Relaxed structures: Fm-3m Pt(111) on P-6m2 LiPd(0001)

1 cell of Pt(111) on 1 of LiPd(0001), with [01-1] along [11-20]; the film is strained by −0.8% and −0.8% in the plane and +1.3% along its normal. The learned potential PET-MAD placed the film on the substrate, for up to three pairs of terminations. DFT then relaxed up to 6 Å on each side of the interface, with the rest of the substrate held and the rest of the film rigid, and the same atoms of each slab alone.

The interface (3 Li, 3 Pd and 6 Pt atoms), relaxed in r2SCAN+rVV10:
12
Lattice="2.7602 0 0 -1.3801 2.3904 0 0 0 38.4" pbc="T T F"
Pd 0 1.589 7.32
Li 1.378 2.383 9.298
Pd 0.003 1.596 11.383
Li -1.371 2.383 13.418
Pd 0.008 1.58 15.457
Li -1.365 2.364 17.548
Pt 0.024 1.56 19.595
Pt -1.354 2.355 21.945
Pt 1.389 0.77 24.232
Pt -0.024 1.585 26.5
Pt 1.357 2.382 28.778
Pt 1.354 0.791 31.095

The slab of P-6m2 LiPd(0001) alone (3 Li and 3 Pd atoms), relaxed in r2SCAN+rVV10:
6
Lattice="2.7602 0 0 -1.3801 2.3904 0 0 0 24" pbc="T T F"
Pd 0 1.589 6.979
Li 1.378 2.383 8.957
Pd 0.003 1.596 11.042
Li 0.005 0.001 13.044
Pd 0.01 1.59 15.154
Li -0.001 0.003 17.113

The strained slab of Fm-3m Pt(111) alone (6 Pt atoms), relaxed in r2SCAN+rVV10:
6
Lattice="2.7602 0 0 -1.3801 2.3904 0 0 0 25.6" pbc="T T F"
Pt 0.093 1.518 7.077
Pt -1.303 2.322 9.391
Pt 1.406 0.757 11.67
Pt 0.02 1.559 13.938
Pt -1.36 2.356 16.216
Pt 1.397 0.764 18.533

The interface (3 Li, 3 Pd and 6 Pt atoms), relaxed in r2SCAN+rVV10:
12
Lattice="2.7602 0 0 -1.3801 2.3904 0 0 0 38.4" pbc="T T F"
Li 1.38 2.384 7.305
Pd 0 1.588 9.212
Li -1.377 2.39 11.268
Pd -0.003 1.601 13.276
Li 0.001 0.002 15.348
Pd 0.004 1.595 17.368
Pt -1.372 2.389 19.663
Pt 1.353 0.812 21.966
Pt -0.072 1.633 24.248
Pt 2.656 0.058 26.523
Pt 1.276 0.855 28.801
Pt -0.107 1.654 31.118

The slab of P-6m2 LiPd(0001) alone (3 Li and 3 Pd atoms), relaxed in r2SCAN+rVV10:
6
Lattice="2.7602 0 0 -1.3801 2.3904 0 0 0 24" pbc="T T F"
Li 1.38 2.384 6.975
Pd 0 1.588 8.882
Li -1.377 2.39 10.938
Pd -0.001 1.602 12.952
Li -0.003 0.006 15.072
Pd -0.011 1.605 17.051
